Relaxed structures from a DFT study of Au on Si's site at the Lomer edge dislocation in Si (Fd-3m)

They can include metastable forms and reference structures, such as a clean host or a free molecule. Learned potentials proposed many of the starting structures, and made any amorphous part.

The defect in the dipole's cell (AuSi559, charge +1), relaxed in r2SCAN:
560
Lattice="19.118 -19.3038 -1.9265 19.1181 19.3038 1.9234 0 0 15.3992" pbc="T T T"
Si 19.201 -17.247 -0.001
Si 21.216 -15.864 -0.001
Si 17.393 -15.839 -0.001
Si 15.898 -11.675 0
Si 19.631 -11.735 -0.001
Si 23.469 -11.729 -0.001
Si 12.133 -11.551 -0.001
Si 25.449 -10.366 -0.001
Si 10.197 -10.293 0
Si 14.057 -10.285 -0.001
Si 17.787 -10.313 -0.001
Si 21.553 -10.34 -0.001
Si 8.272 -6.477 0.001
Si 12.116 -6.469 0
Si 15.833 -6.292 0
Si 19.538 -6.184 -0.001
Si 23.411 -6.164 -0.001
Si 27.371 -6.048 -0.001
Si 31.284 -6.036 -0.001
Si 10.192 -5.24 0.001
Si 6.49 -5.026 0.001
Si 13.899 -5.016 0
Si 17.59 -4.795 0
Si 21.406 -4.802 -0.001
Si 25.318 -4.757 -0.002
Si 33.345 -4.74 -0.001
Si 29.327 -4.574 -0.001
Si 8.997 -1.246 0
Si 11.377 -1.246 0.002
Si 5.41 -0.767 0.001
Si 14.952 -0.753 0
Si 22.837 -0.787 -0.006
Si 1.543 -0.71 0.001
Si 35.911 -0.666 -0.002
Si 18.804 -0.598 0.011
Si 26.727 -0.566 -0.002
Si 31.974 -0.544 -0.002
Si 18.852 -18.591 1.925
Si 17.582 -14.482 1.924
Si 21.395 -14.493 1.924
Si 19.532 -13.103 1.924
Si 23.394 -13.131 1.924
Si 15.831 -12.986 1.925
Si 10.197 -9.012 1.924
Si 14.057 -8.999 1.923
Si 17.788 -8.975 1.923
Si 21.555 -8.949 1.923
Si 25.454 -8.932 1.924
Si 29.318 -8.929 1.925
Si 8.262 -7.753 1.927
Si 12.129 -7.744 1.924
Si 15.902 -7.609 1.922
Si 19.632 -7.553 1.923
Si 23.475 -7.566 1.924
Si 27.386 -7.488 1.926
Si 10.192 -3.996 1.927
Si 6.582 -3.726 1.927
Si 13.806 -3.715 1.924
Si 17.403 -3.406 1.897
Si 21.25 -3.421 1.916
Si 25.222 -3.383 1.941
Si 33.473 -3.342 1.924
Si 29.336 -3.117 1.928
Si 8.503 -2.48 1.926
Si 11.88 -2.477 1.927
Si 4.987 -2.101 1.926
Si 15.395 -2.08 1.922
Si 23.149 -2.077 1.93
Si 19.247 -1.996 1.915
Si 35.576 -2.02 1.923
Si 27.096 -1.91 1.927
Si 31.581 -1.895 1.924
Si 7.932 1.896 1.926
Si 12.425 1.901 1.928
Si 3.937 2.022 1.926
Si 16.405 2.046 1.937
Si 20.186 2.089 1.894
Si 24.119 2.057 1.9
Si 34.526 2.102 1.923
Si 27.63 2.47 1.918
Si 31.011 2.485 1.926
Si 10.179 3.116 1.926
Si 6.04 3.346 1.925
Si 14.309 3.358 1.93
Si 22.103 3.384 1.869
Si 18.228 3.484 1.931
Si 25.698 3.704 1.918
Si 32.932 3.729 1.925
Si 29.315 3.992 1.922
Si 8.256 7.486 1.925
Si 12.126 7.487 1.926
Si 16.027 7.582 1.928
Si 19.878 7.563 1.924
Si 23.611 7.616 1.923
Si 27.384 7.743 1.923
Si 10.193 8.928 1.926
Si 14.05 8.942 1.926
Si 17.953 8.957 1.926
Si 21.725 8.981 1.924
Si 25.458 9.002 1.925
Si 23.681 12.99 1.925
Si 16.117 13.136 1.926
Si 19.979 13.106 1.925
Si 18.117 14.497 1.925
Si 21.93 14.485 1.925
Si 19.201 -17.247 3.849
Si 21.216 -15.864 3.849
Si 17.393 -15.838 3.849
Si 15.898 -11.673 3.85
Si 19.63 -11.734 3.849
Si 23.469 -11.729 3.849
Si 12.132 -11.551 3.849
Si 25.449 -10.366 3.849
Si 10.195 -10.294 3.848
Si 14.056 -10.285 3.848
Si 17.787 -10.311 3.849
Si 21.552 -10.34 3.848
Si 12.117 -6.47 3.849
Si 15.84 -6.282 3.836
Si 19.536 -6.18 3.844
Si 23.408 -6.163 3.848
Si 13.9 -5.015 3.849
Si 17.599 -4.778 3.835
Si 21.404 -4.797 3.845
Si 33.345 -4.74 3.849
Si 22.744 -0.682 3.818
Si 35.909 -0.666 3.848
Si 26.684 -0.552 3.845
Si 31.97 -0.543 3.848
Si 16.768 0.681 3.849
Si 20.66 0.697 3.799
Si 24.546 0.755 3.844
Si 34.103 0.769 3.848
Si 28.132 1.245 3.847
Si 30.513 1.247 3.848
Si 21.901 4.773 3.827
Si 25.61 5.009 3.841
Si 33.022 5.029 3.85
Si 29.317 5.239 3.847
Si 19.971 6.185 3.842
Si 23.668 6.274 3.826
Si 27.391 6.465 3.845
Si 31.238 6.476 3.847
Si 21.724 10.316 3.849
Si 25.455 10.285 3.85
Si 23.614 11.676 3.85
Si 20.312 17.25 3.85
Si 8.27 -6.481 3.853
Si 27.373 -6.05 3.858
Si 31.284 -6.036 3.85
Si 10.192 -5.243 3.852
Si 6.49 -5.028 3.852
Si 25.319 -4.763 3.863
Si 29.326 -4.576 3.852
Si 8.997 -1.245 3.85
Si 11.378 -1.245 3.852
Si 5.409 -0.767 3.851
Si 14.964 -0.756 3.852
Si 1.542 -0.709 3.851
Si 18.834 -0.696 3.855
Si 7.542 0.545 3.851
Si 12.828 0.55 3.851
Si 3.603 0.669 3.851
Si 10.185 4.576 3.852
Si 6.166 4.743 3.85
Si 14.201 4.75 3.856
Si 18.083 4.833 3.867
Si 8.226 6.039 3.851
Si 12.143 6.042 3.853
Si 16.085 6.184 3.856
Si 17.957 10.346 3.851
Si 14.058 10.373 3.852
Si 16.04 11.734 3.851
Si 19.881 11.738 3.85
Si 12.134 11.823 3.851
Si 22.119 15.841 3.85
Si 18.297 15.867 3.85
Si 18.852 -18.591 5.774
Si 17.582 -14.481 5.774
Si 21.395 -14.493 5.774
Si 19.533 -13.101 5.774
Si 23.395 -13.131 5.773
Si 15.831 -12.986 5.775
Si 10.195 -9.015 5.774
Si 14.06 -8.994 5.768
Si 17.787 -8.971 5.772
Si 21.554 -8.947 5.773
Si 25.452 -8.931 5.774
Si 29.318 -8.929 5.777
Si 8.254 -7.764 5.775
Si 12.127 -7.744 5.774
Si 15.906 -7.6 5.766
Si 23.473 -7.564 5.774
Si 19.632 -7.549 5.772
Si 27.386 -7.49 5.78
Si 10.191 -3.995 5.775
Si 6.581 -3.725 5.776
Si 13.803 -3.717 5.775
Si 17.388 -3.445 5.772
Si 21.222 -3.429 5.771
Si 25.175 -3.343 5.771
Si 33.469 -3.341 5.773
Si 29.324 -3.111 5.774
Si 8.502 -2.479 5.775
Si 11.878 -2.478 5.776
Si 4.986 -2.1 5.776
Si 15.397 -2.09 5.774
Si 19.204 -2.047 5.778
Si 23.063 -2.017 5.766
Si 35.574 -2.019 5.773
Si 27.07 -1.896 5.773
Si 31.575 -1.893 5.773
Si 7.934 1.895 5.775
Si 12.438 1.898 5.777
Si 3.937 2.022 5.776
Si 16.438 2.027 5.778
Si 20.301 2.056 5.756
Si 24.115 2.087 5.769
Si 34.526 2.103 5.773
Si 27.632 2.478 5.772
Si 31.008 2.48 5.774
Si 10.185 3.113 5.776
Si 6.041 3.345 5.775
Si 14.332 3.346 5.776
Si 18.282 3.437 5.77
Si 22.123 3.44 5.766
Si 25.706 3.717 5.772
Si 32.929 3.727 5.773
Si 29.319 3.995 5.773
Si 8.256 7.486 5.776
Si 12.126 7.486 5.778
Si 16.028 7.578 5.781
Si 19.878 7.554 5.773
Si 23.599 7.592 5.762
Si 27.382 7.74 5.771
Si 10.193 8.928 5.777
Si 14.05 8.941 5.778
Si 17.954 8.952 5.774
Si 21.724 8.973 5.771
Si 25.448 8.987 5.766
Si 23.681 12.987 5.775
Si 16.117 13.135 5.776
Si 19.979 13.105 5.776
Si 18.117 14.496 5.775
Si 21.93 14.484 5.775
Si 19.201 -17.247 7.699
Si 21.216 -15.864 7.698
Si 17.393 -15.839 7.699
Si 15.899 -11.67 7.698
Si 19.629 -11.733 7.699
Si 23.468 -11.729 7.698
Si 12.137 -11.545 7.7
Si 25.448 -10.366 7.698
Si 10.197 -10.292 7.701
Si 14.062 -10.274 7.699
Si 17.787 -10.307 7.699
Si 21.551 -10.338 7.698
Si 8.268 -6.482 7.698
Si 12.114 -6.47 7.699
Si 15.83 -6.297 7.699
Si 19.534 -6.183 7.699
Si 23.402 -6.161 7.698
Si 27.358 -6.034 7.698
Si 31.28 -6.033 7.698
Si 10.189 -5.244 7.698
Si 6.489 -5.028 7.699
Si 13.897 -5.018 7.7
Si 17.583 -4.803 7.7
Si 21.401 -4.799 7.699
Si 25.295 -4.736 7.698
Si 33.342 -4.739 7.698
Si 29.32 -4.571 7.698
Si 8.998 -1.245 7.7
Si 11.379 -1.245 7.701
Si 5.409 -0.767 7.7
Si 14.969 -0.759 7.7
Si 1.542 -0.71 7.7
Si 18.844 -0.702 7.7
Si 22.73 -0.669 7.698
Si 35.908 -0.666 7.697
Si 26.676 -0.547 7.698
Si 31.969 -0.543 7.698
Si 7.542 0.545 7.7
Si 12.833 0.547 7.7
Si 3.603 0.669 7.7
Si 16.778 0.672 7.7
Si 20.66 0.702 7.699
Si 24.54 0.761 7.698
Si 34.102 0.769 7.697
Si 28.129 1.246 7.698
Si 30.511 1.247 7.698
Si 10.188 4.574 7.7
Si 6.167 4.743 7.7
Si 14.211 4.742 7.7
Si 18.107 4.806 7.699
Si 21.922 4.801 7.699
Si 25.614 5.016 7.698
Si 33.022 5.029 7.698
Si 29.321 5.242 7.699
Si 8.228 6.038 7.7
Si 12.15 6.037 7.7
Si 16.103 6.168 7.7
Si 19.976 6.186 7.699
Si 23.68 6.293 7.699
Si 27.396 6.469 7.698
Si 31.241 6.48 7.699
Si 17.959 10.343 7.7
Si 21.724 10.308 7.699
Si 25.444 10.268 7.699
Si 14.057 10.375 7.7
Si 16.041 11.732 7.7
Si 19.882 11.735 7.699
Si 23.613 11.671 7.699
Si 12.133 11.823 7.701
Si 22.118 15.841 7.7
Si 18.295 15.867 7.7
Si 20.311 17.25 7.699
Si 18.853 -18.592 9.624
Si 17.582 -14.482 9.623
Si 21.395 -14.493 9.623
Si 19.532 -13.102 9.623
Si 23.394 -13.131 9.623
Si 15.831 -12.984 9.623
Si 10.198 -9.012 9.626
Si 14.061 -8.992 9.63
Si 17.788 -8.972 9.626
Si 21.554 -8.947 9.624
Si 25.453 -8.931 9.622
Si 29.319 -8.931 9.618
Si 8.262 -7.753 9.625
Si 12.129 -7.743 9.626
Si 15.908 -7.599 9.633
Si 23.473 -7.564 9.623
Si 19.632 -7.549 9.625
Si 27.386 -7.49 9.616
Si 10.19 -3.997 9.623
Si 6.581 -3.726 9.624
Si 13.804 -3.717 9.625
Si 17.39 -3.443 9.627
Si 21.222 -3.429 9.627
Si 25.175 -3.343 9.625
Si 33.47 -3.342 9.623
Si 29.324 -3.111 9.622
Si 8.502 -2.48 9.624
Si 11.878 -2.48 9.624
Si 4.986 -2.101 9.625
Si 15.397 -2.09 9.625
Si 19.206 -2.045 9.625
Si 23.064 -2.017 9.63
Si 35.574 -2.02 9.622
Si 27.07 -1.897 9.622
Si 31.576 -1.893 9.623
Si 7.935 1.895 9.625
Si 12.439 1.897 9.624
Si 3.937 2.022 9.625
Si 16.439 2.027 9.623
Si 20.303 2.058 9.638
Si 24.116 2.088 9.628
Si 34.526 2.102 9.622
Si 27.632 2.477 9.623
Si 31.008 2.481 9.623
Si 10.186 3.113 9.624
Si 6.041 3.345 9.624
Si 14.333 3.346 9.625
Si 18.284 3.438 9.628
Si 22.125 3.442 9.633
Si 25.707 3.717 9.625
Si 32.93 3.727 9.622
Si 29.319 3.995 9.623
Si 8.256 7.486 9.624
Si 12.129 7.484 9.623
Si 16.029 7.577 9.618
Si 19.878 7.554 9.625
Si 23.6 7.594 9.634
Si 27.383 7.741 9.625
Si 10.196 8.924 9.624
Si 14.052 8.939 9.621
Si 17.955 8.951 9.625
Si 21.725 8.973 9.627
Si 25.45 8.989 9.632
Si 23.68 12.987 9.623
Si 16.115 13.136 9.624
Si 19.979 13.105 9.623
Si 18.116 14.496 9.624
Si 21.93 14.484 9.623
Si 19.202 -17.248 11.548
Si 21.216 -15.864 11.548
Si 17.394 -15.839 11.548
Si 15.899 -11.673 11.549
Si 19.63 -11.735 11.548
Si 23.469 -11.729 11.548
Si 12.133 -11.551 11.549
Si 25.449 -10.366 11.547
Si 14.057 -10.284 11.55
Si 17.787 -10.311 11.549
Si 21.552 -10.34 11.548
Si 23.408 -6.163 11.549
Si 27.374 -6.051 11.538
Si 31.285 -6.037 11.545
Si 10.194 -5.24 11.55
Si 6.491 -5.027 11.55
Si 25.321 -4.764 11.532
Si 33.345 -4.74 11.547
Si 29.327 -4.577 11.544
Si 8.998 -1.246 11.549
Si 11.379 -1.246 11.549
Si 5.41 -0.767 11.55
Si 14.966 -0.756 11.548
Si 1.542 -0.71 11.55
Si 18.839 -0.692 11.548
Si 35.909 -0.666 11.547
Si 31.971 -0.543 11.548
Si 7.542 0.545 11.549
Si 12.829 0.549 11.549
Si 34.103 0.769 11.547
Si 28.133 1.244 11.548
Si 30.515 1.247 11.548
Si 10.185 4.575 11.548
Si 6.166 4.743 11.549
Si 14.202 4.748 11.545
Si 18.084 4.833 11.531
Si 33.023 5.03 11.546
Si 29.319 5.241 11.548
Si 8.226 6.039 11.549
Si 12.145 6.04 11.548
Si 16.087 6.184 11.543
Si 31.24 6.48 11.546
Si 17.957 10.346 11.548
Si 21.724 10.315 11.549
Si 25.455 10.285 11.549
Si 14.058 10.373 11.546
Si 16.04 11.734 11.548
Si 19.881 11.738 11.548
Si 23.614 11.676 11.548
Si 12.134 11.822 11.547
Si 22.119 15.841 11.548
Si 18.296 15.867 11.549
Si 20.311 17.25 11.548
Si 10.197 -10.293 11.55
Si 8.273 -6.477 11.55
Si 12.119 -6.468 11.551
Si 15.842 -6.279 11.564
Si 19.537 -6.18 11.553
Si 13.901 -5.015 11.552
Si 17.602 -4.776 11.565
Si 21.404 -4.797 11.553
Si 22.746 -0.681 11.577
Si 26.686 -0.552 11.551
Si 3.604 0.668 11.55
Si 16.771 0.681 11.552
Si 20.665 0.703 11.6
Si 24.548 0.756 11.552
Si 21.905 4.777 11.569
Si 25.612 5.01 11.554
Si 19.972 6.186 11.557
Si 23.671 6.277 11.571
Si 27.393 6.467 11.551
Si 18.853 -18.591 13.474
Si 17.582 -14.482 13.473
Si 21.395 -14.493 13.473
Si 19.533 -13.102 13.473
Si 23.394 -13.131 13.473
Si 15.831 -12.987 13.473
Si 10.197 -9.012 13.475
Si 14.057 -8.999 13.474
Si 17.788 -8.975 13.475
Si 21.555 -8.949 13.473
Si 25.454 -8.932 13.473
Si 29.318 -8.929 13.472
Si 8.261 -7.752 13.475
Si 12.128 -7.744 13.475
Si 15.902 -7.609 13.476
Si 19.632 -7.553 13.474
Si 23.475 -7.566 13.473
Si 27.386 -7.488 13.47
Si 10.194 -3.994 13.475
Si 6.583 -3.725 13.475
Si 13.808 -3.713 13.476
Si 17.409 -3.4 13.503
Si 21.251 -3.419 13.481
Si 25.225 -3.385 13.454
Si 33.474 -3.343 13.473
Si 29.337 -3.118 13.468
Si 8.504 -2.48 13.474
Si 11.882 -2.475 13.475
Si 4.987 -2.1 13.475
Si 15.398 -2.079 13.478
Si 23.152 -2.079 13.462
Si 19.253 -1.987 13.493
Si 35.576 -2.02 13.472
Si 27.097 -1.911 13.468
Si 31.581 -1.895 13.472
Si 7.933 1.895 13.474
Si 12.426 1.9 13.472
Si 3.937 2.022 13.475
Si 16.411 2.045 13.465
Si 20.202 2.099 13.499
Si 24.123 2.059 13.495
Si 34.527 2.102 13.472
Si 27.633 2.471 13.476
Si 31.013 2.485 13.47
Si 10.179 3.115 13.474
Si 6.04 3.345 13.474
Si 14.313 3.356 13.472
Si 22.113 3.394 13.526
Si 18.236 3.483 13.467
Si 25.702 3.705 13.478
Si 32.934 3.73 13.47
Si 29.318 3.993 13.473
Si 8.256 7.486 13.474
Si 12.126 7.487 13.473
Si 16.027 7.582 13.471
Si 19.877 7.563 13.475
Si 23.611 7.615 13.476
Si 27.384 7.743 13.474
Si 10.193 8.928 13.472
Si 14.05 8.942 13.472
Si 17.953 8.957 13.474
Si 21.724 8.981 13.474
Si 25.457 9.002 13.474
Si 23.682 12.99 13.473
Si 16.117 13.136 13.474
Si 19.979 13.106 13.474
Si 18.117 14.496 13.474
Si 21.93 14.485 13.474
Si 7.542 0.545 15.4
Si 12.82 0.556 15.4
Au 20.856 0.64 15.4
Si 3.604 0.669 15.4
Si 16.74 0.714 15.402
Si 24.594 0.703 15.397
Si 34.105 0.768 15.397
Si 28.155 1.239 15.397
Si 30.529 1.254 15.398
Si 10.185 4.576 15.399
Si 6.166 4.743 15.399
Si 14.201 4.75 15.4
Si 18.081 4.842 15.398
Si 21.924 4.817 15.399
Si 25.613 5.013 15.398
Si 33.023 5.028 15.397
Si 29.319 5.239 15.397
Si 8.226 6.04 15.399
Si 12.143 6.042 15.399
Si 16.084 6.189 15.399
Si 19.969 6.196 15.399
Si 23.686 6.301 15.4
Si 27.395 6.467 15.398
Si 31.239 6.476 15.397
Si 17.957 10.347 15.399
Si 21.724 10.317 15.399
Si 25.455 10.287 15.399
Si 14.058 10.374 15.399
Si 16.04 11.734 15.399
Si 19.88 11.739 15.399
Si 23.614 11.677 15.399
Si 12.134 11.823 15.399
Si 22.12 15.841 15.399
Si 18.297 15.867 15.399
Si 20.312 17.25 15.399
